Relaxed structures from a DFT study of Hhfac adsorbed on Cu(111)

They can include metastable forms and reference structures, such as a clean host or a free molecule. Learned potentials proposed many of the starting structures, and made any amorphous part.

A slab (C5Cu100F6H2O2), relaxed in rev-vdW-DF2 with the first 50 atoms held:
115
Lattice="12.7551 0 0 -6.3776 11.0463 0 0 0 25" pbc="T T F"
Cu 1.275 0.736 6
Cu 3.826 0.736 6
Cu 6.378 0.736 6
Cu 8.929 0.736 6
Cu 11.48 0.736 6
Cu 0 2.946 6
Cu 2.551 2.946 6
Cu 5.102 2.946 6
Cu 7.653 2.946 6
Cu 10.204 2.946 6
Cu -1.276 5.155 6
Cu 1.275 5.155 6
Cu 3.826 5.155 6
Cu 6.378 5.155 6
Cu 8.929 5.155 6
Cu -2.551 7.364 6
Cu 0 7.364 6
Cu 2.551 7.364 6
Cu 5.102 7.364 6
Cu 7.653 7.364 6
Cu -3.827 9.573 6
Cu -1.276 9.573 6
Cu 1.275 9.573 6
Cu 3.826 9.573 6
Cu 6.378 9.573 6
Cu 0 0 8.083
Cu 2.551 0 8.083
Cu 5.102 0 8.083
Cu 7.653 0 8.083
Cu 10.204 0 8.083
Cu -1.276 2.209 8.083
Cu 1.276 2.209 8.083
Cu 3.826 2.209 8.083
Cu 6.378 2.209 8.083
Cu 8.929 2.209 8.083
Cu -2.551 4.418 8.083
Cu 0 4.418 8.083
Cu 2.551 4.418 8.083
Cu 5.102 4.418 8.083
Cu 7.653 4.418 8.083
Cu -3.827 6.628 8.083
Cu -1.276 6.628 8.083
Cu 1.275 6.628 8.083
Cu 3.826 6.628 8.083
Cu 6.378 6.628 8.083
Cu -5.102 8.837 8.083
Cu -2.551 8.837 8.083
Cu 0 8.837 8.083
Cu 2.551 8.837 8.083
Cu 5.102 8.837 8.083
Cu -0.005 1.474 10.139
Cu 7.647 1.481 10.149
Cu 10.196 1.477 10.147
Cu -1.283 3.69 10.143
Cu 8.916 3.687 10.147
Cu -2.548 5.891 10.149
Cu 5.097 5.894 10.141
Cu 7.655 5.892 10.138
Cu -3.821 8.095 10.143
Cu -1.275 8.093 10.145
Cu 1.263 8.11 10.137
Cu 3.826 8.104 10.143
Cu 6.387 8.103 10.133
Cu -5.1 10.304 10.134
Cu -2.554 10.307 10.131
Cu -0.01 10.322 10.143
Cu 2.546 10.318 10.147
Cu 5.101 10.312 10.145
Cu 2.541 1.49 10.159
Cu 5.092 1.503 10.178
Cu 1.281 3.69 10.185
Cu 6.343 3.676 10.186
Cu 0.02 5.878 10.176
Cu 2.542 5.888 10.159
Cu 3.806 3.681 10.251
Cu 1.23 0.685 12.181
Cu 3.815 0.69 12.157
Cu 6.378 0.741 12.203
Cu 8.916 0.749 12.213
Cu 11.453 0.731 12.209
Cu -0.077 2.92 12.178
Cu 7.652 2.954 12.216
Cu 10.177 2.951 12.212
Cu -1.284 5.156 12.21
Cu 6.41 5.186 12.187
Cu 8.931 5.163 12.211
Cu 3.875 5.283 12.184
Cu -2.55 7.362 12.214
Cu -0.008 7.374 12.206
Cu 2.53 7.449 12.166
Cu 5.131 7.43 12.182
Cu 7.662 7.373 12.208
Cu -3.833 9.553 12.195
Cu -1.278 9.563 12.193
Cu 1.258 9.603 12.206
Cu 3.819 9.601 12.208
Cu 6.371 9.577 12.205
Cu 2.451 2.842 12.302
Cu 1.295 5.163 12.328
Cu 5.108 2.959 12.365
C 2.133 4.869 14.221
O 3.459 5.42 14.256
O 4.509 3.072 14.409
C 2.117 3.411 14.428
H 4.082 4.663 14.513
C 3.285 2.646 14.592
H 1.175 2.974 14.766
F 4.069 0.396 14.898
F 1.279 6.945 15.062
F 1.929 0.746 15.22
C 3.16 1.306 15.329
F 0.012 5.165 15.267
C 1.296 5.606 15.264
F 1.789 5.408 16.516
F 3.398 1.508 16.646

A slab (C5Cu100F6H2O2), relaxed in rev-vdW-DF2 with the first 50 atoms held:
115
Lattice="12.7551 0 0 -6.3776 11.0463 0 0 0 25" pbc="T T F"
Cu 1.275 0.736 6
Cu 3.826 0.736 6
Cu 6.378 0.736 6
Cu 8.929 0.736 6
Cu 11.48 0.736 6
Cu 0 2.946 6
Cu 2.551 2.946 6
Cu 5.102 2.946 6
Cu 7.653 2.946 6
Cu 10.204 2.946 6
Cu -1.276 5.155 6
Cu 1.275 5.155 6
Cu 3.826 5.155 6
Cu 6.378 5.155 6
Cu 8.929 5.155 6
Cu -2.551 7.364 6
Cu 0 7.364 6
Cu 2.551 7.364 6
Cu 5.102 7.364 6
Cu 7.653 7.364 6
Cu -3.827 9.573 6
Cu -1.276 9.573 6
Cu 1.275 9.573 6
Cu 3.826 9.573 6
Cu 6.378 9.573 6
Cu 0 0 8.083
Cu 2.551 0 8.083
Cu 5.102 0 8.083
Cu 7.653 0 8.083
Cu 10.204 0 8.083
Cu -1.276 2.209 8.083
Cu 1.276 2.209 8.083
Cu 3.826 2.209 8.083
Cu 6.378 2.209 8.083
Cu 8.929 2.209 8.083
Cu -2.551 4.418 8.083
Cu 0 4.418 8.083
Cu 2.551 4.418 8.083
Cu 5.102 4.418 8.083
Cu 7.653 4.418 8.083
Cu -3.827 6.628 8.083
Cu -1.276 6.628 8.083
Cu 1.275 6.628 8.083
Cu 3.826 6.628 8.083
Cu 6.378 6.628 8.083
Cu -5.102 8.837 8.083
Cu -2.551 8.837 8.083
Cu 0 8.837 8.083
Cu 2.551 8.837 8.083
Cu 5.102 8.837 8.083
Cu 10.202 1.473 10.15
Cu -1.276 3.683 10.15
Cu 8.926 3.684 10.15
Cu 0 1.472 10.152
Cu 2.55 1.473 10.153
Cu 5.1 1.474 10.152
Cu 7.651 1.474 10.151
Cu 1.275 3.682 10.15
Cu 3.826 3.683 10.152
Cu 6.375 3.683 10.152
Cu -2.553 5.892 10.152
Cu -0.002 5.891 10.151
Cu 2.551 5.892 10.151
Cu 5.101 5.892 10.152
Cu 7.651 5.892 10.152
Cu -3.828 8.101 10.152
Cu -1.278 8.102 10.15
Cu 1.275 8.101 10.151
Cu 3.826 8.101 10.151
Cu 6.377 8.1 10.152
Cu -5.103 10.31 10.153
Cu -2.553 10.311 10.152
Cu -0.002 10.311 10.151
Cu 2.551 10.31 10.15
Cu 5.101 10.309 10.152
Cu 1.273 0.737 12.217
Cu 3.823 0.739 12.216
Cu 6.374 0.739 12.215
Cu 8.923 0.739 12.21
Cu 11.475 0.738 12.208
Cu -0.002 2.947 12.21
Cu 2.548 2.949 12.213
Cu 5.098 2.948 12.216
Cu 7.649 2.949 12.213
Cu 10.2 2.95 12.206
Cu -1.281 5.155 12.219
Cu 1.273 5.157 12.211
Cu 3.823 5.157 12.216
Cu 6.374 5.157 12.216
Cu 8.925 5.157 12.216
Cu -2.555 7.364 12.216
Cu -0.005 7.365 12.204
Cu 2.549 7.366 12.212
Cu 5.099 7.366 12.216
Cu 7.65 7.365 12.217
Cu -3.829 9.574 12.216
Cu -1.28 9.576 12.212
Cu 1.272 9.577 12.211
Cu 3.822 9.575 12.214
Cu 6.374 9.574 12.215
F 0.245 7.712 15.295
F 11.183 0.856 15.407
F 9.637 2.404 15.48
O 0.335 2.743 15.474
H 1.079 4.145 15.466
O 1.036 5.167 15.584
C -0.833 3.117 15.697
C -1.227 4.486 15.815
C -0.235 5.435 15.781
F -1.809 7.211 15.859
C 10.849 2.031 15.959
H -2.263 4.768 15.981
C -0.511 6.908 16.067
F 10.724 1.853 17.297
F -0.219 7.181 17.361

A slab (C5Cu100F6H2O2), relaxed in rev-vdW-DF2 with the first 50 atoms held:
115
Lattice="12.7551 0 0 -6.3776 11.0463 0 0 0 25" pbc="T T F"
Cu 1.275 0.736 6
Cu 3.826 0.736 6
Cu 6.378 0.736 6
Cu 8.929 0.736 6
Cu 11.48 0.736 6
Cu 0 2.946 6
Cu 2.551 2.946 6
Cu 5.102 2.946 6
Cu 7.653 2.946 6
Cu 10.204 2.946 6
Cu -1.276 5.155 6
Cu 1.275 5.155 6
Cu 3.826 5.155 6
Cu 6.378 5.155 6
Cu 8.929 5.155 6
Cu -2.551 7.364 6
Cu 0 7.364 6
Cu 2.551 7.364 6
Cu 5.102 7.364 6
Cu 7.653 7.364 6
Cu -3.827 9.573 6
Cu -1.276 9.573 6
Cu 1.275 9.573 6
Cu 3.826 9.573 6
Cu 6.378 9.573 6
Cu 0 0 8.083
Cu 2.551 0 8.083
Cu 5.102 0 8.083
Cu 7.653 0 8.083
Cu 10.204 0 8.083
Cu -1.276 2.209 8.083
Cu 1.276 2.209 8.083
Cu 3.826 2.209 8.083
Cu 6.378 2.209 8.083
Cu 8.929 2.209 8.083
Cu -2.551 4.418 8.083
Cu 0 4.418 8.083
Cu 2.551 4.418 8.083
Cu 5.102 4.418 8.083
Cu 7.653 4.418 8.083
Cu -3.827 6.628 8.083
Cu -1.276 6.628 8.083
Cu 1.275 6.628 8.083
Cu 3.826 6.628 8.083
Cu 6.378 6.628 8.083
Cu -5.102 8.837 8.083
Cu -2.551 8.837 8.083
Cu 0 8.837 8.083
Cu 2.551 8.837 8.083
Cu 5.102 8.837 8.083
Cu -0.008 1.477 10.14
Cu 7.652 1.476 10.138
Cu 10.199 1.484 10.142
Cu -1.283 3.688 10.141
Cu 1.274 3.676 10.143
Cu 3.826 3.68 10.145
Cu 6.375 3.68 10.145
Cu 8.927 3.688 10.145
Cu -0.004 5.892 10.146
Cu 2.549 5.888 10.146
Cu 5.098 5.89 10.148
Cu 7.65 5.888 10.138
Cu 1.275 8.103 10.138
Cu 3.826 8.103 10.145
Cu 6.372 8.101 10.143
Cu -5.105 10.309 10.149
Cu 2.546 10.318 10.141
Cu 5.093 10.32 10.138
Cu 2.559 1.457 10.165
Cu 5.093 1.462 10.158
Cu -2.555 5.918 10.174
Cu -3.824 8.111 10.187
Cu -1.287 8.11 10.185
Cu -2.548 10.292 10.23
Cu -0.02 10.307 10.162
Cu 11.457 0.749 12.203
Cu 1.233 0.77 12.178
Cu 6.404 0.769 12.185
Cu 8.931 0.752 12.205
Cu -0.017 2.958 12.201
Cu 2.551 2.951 12.2
Cu 5.101 2.955 12.209
Cu 7.654 2.955 12.21
Cu 10.195 2.955 12.211
Cu -1.277 5.146 12.202
Cu 1.28 5.142 12.2
Cu 3.823 5.149 12.212
Cu 6.364 5.144 12.21
Cu 8.913 5.148 12.208
Cu 0.036 7.338 12.182
Cu 7.606 7.328 12.185
Cu 2.566 7.354 12.197
Cu 5.085 7.353 12.213
Cu -3.949 9.574 12.235
Cu 1.317 9.579 12.186
Cu 3.814 9.578 12.207
Cu 6.303 9.568 12.186
Cu 3.846 0.751 12.261
Cu -2.567 7.348 12.287
Cu -1.179 9.548 12.328
C -1.406 9.135 14.341
O -4.162 9.997 14.274
O -2.371 8.095 14.442
H -3.257 8.558 14.519
C -1.863 10.483 14.651
C -3.216 10.803 14.69
F 0.25 7.481 14.858
H 5.25 0.149 15.027
F 1.574 1.527 14.981
F 0.828 9.592 15.045
C -0.206 8.721 15.178
C 2.707 0.978 15.487
F 3.652 1.948 15.537
F -0.521 8.682 16.497
F 2.428 0.616 16.764

A slab (C5Cu100F6H2O2), relaxed in rev-vdW-DF2 with the first 50 atoms held:
115
Lattice="12.7551 0 0 -6.3776 11.0463 0 0 0 25" pbc="T T F"
Cu 1.275 0.736 6
Cu 3.826 0.736 6
Cu 6.378 0.736 6
Cu 8.929 0.736 6
Cu 11.48 0.736 6
Cu 0 2.946 6
Cu 2.551 2.946 6
Cu 5.102 2.946 6
Cu 7.653 2.946 6
Cu 10.204 2.946 6
Cu -1.276 5.155 6
Cu 1.275 5.155 6
Cu 3.826 5.155 6
Cu 6.378 5.155 6
Cu 8.929 5.155 6
Cu -2.551 7.364 6
Cu 0 7.364 6
Cu 2.551 7.364 6
Cu 5.102 7.364 6
Cu 7.653 7.364 6
Cu -3.827 9.573 6
Cu -1.276 9.573 6
Cu 1.275 9.573 6
Cu 3.826 9.573 6
Cu 6.378 9.573 6
Cu 0 0 8.083
Cu 2.551 0 8.083
Cu 5.102 0 8.083
Cu 7.653 0 8.083
Cu 10.204 0 8.083
Cu -1.276 2.209 8.083
Cu 1.276 2.209 8.083
Cu 3.826 2.209 8.083
Cu 6.378 2.209 8.083
Cu 8.929 2.209 8.083
Cu -2.551 4.418 8.083
Cu 0 4.418 8.083
Cu 2.551 4.418 8.083
Cu 5.102 4.418 8.083
Cu 7.653 4.418 8.083
Cu -3.827 6.628 8.083
Cu -1.276 6.628 8.083
Cu 1.275 6.628 8.083
Cu 3.826 6.628 8.083
Cu 6.378 6.628 8.083
Cu -5.102 8.837 8.083
Cu -2.551 8.837 8.083
Cu 0 8.837 8.083
Cu 2.551 8.837 8.083
Cu 5.102 8.837 8.083
Cu 2.547 1.474 10.15
Cu -0.003 5.893 10.15
Cu 2.549 5.894 10.149
Cu -1.279 8.101 10.15
Cu -0.002 1.473 10.152
Cu 5.101 1.474 10.15
Cu 7.652 1.475 10.152
Cu 10.203 1.474 10.152
Cu -1.277 3.683 10.152
Cu 1.274 3.682 10.151
Cu 3.824 3.683 10.152
Cu 6.377 3.684 10.152
Cu 8.928 3.683 10.152
Cu -2.554 5.893 10.151
Cu 5.101 5.893 10.151
Cu 7.652 5.893 10.152
Cu -3.829 8.101 10.152
Cu 1.274 8.102 10.151
Cu 3.826 8.102 10.152
Cu 6.376 8.102 10.152
Cu -5.104 10.311 10.152
Cu -2.553 10.31 10.15
Cu -0.001 10.31 10.151
Cu 2.55 10.311 10.152
Cu 5.1 10.311 10.152
Cu 1.271 0.739 12.216
Cu 3.82 0.74 12.206
Cu 6.373 0.739 12.209
Cu 8.926 0.739 12.215
Cu 11.476 0.739 12.216
Cu -0.003 2.947 12.215
Cu 2.546 2.946 12.22
Cu 5.098 2.95 12.211
Cu 7.651 2.949 12.216
Cu 10.201 2.948 12.216
Cu -1.281 5.157 12.211
Cu 1.272 5.156 12.203
Cu 3.822 5.16 12.21
Cu 6.373 5.159 12.215
Cu 8.924 5.158 12.216
Cu -2.556 7.367 12.215
Cu -0.005 7.368 12.21
Cu 2.547 7.368 12.213
Cu 5.098 7.367 12.216
Cu 7.649 7.367 12.216
Cu -3.832 9.576 12.213
Cu -1.281 9.575 12.21
Cu 1.272 9.576 12.214
Cu 3.823 9.576 12.216
Cu 6.373 9.576 12.216
F 0.861 5.499 15.293
F 6.128 0.743 15.401
F 4.045 0.075 15.472
O 5.324 3.304 15.476
H 4.417 4.604 15.467
O 3.488 5.034 15.583
C 4.455 2.434 15.685
C 3.056 2.709 15.792
F 0.366 3.44 15.843
C 2.667 4.026 15.768
C 4.929 0.984 15.95
H 2.33 1.915 15.949
C 1.231 4.453 16.057
F 5.03 0.794 17.289
F 1.123 4.829 17.353
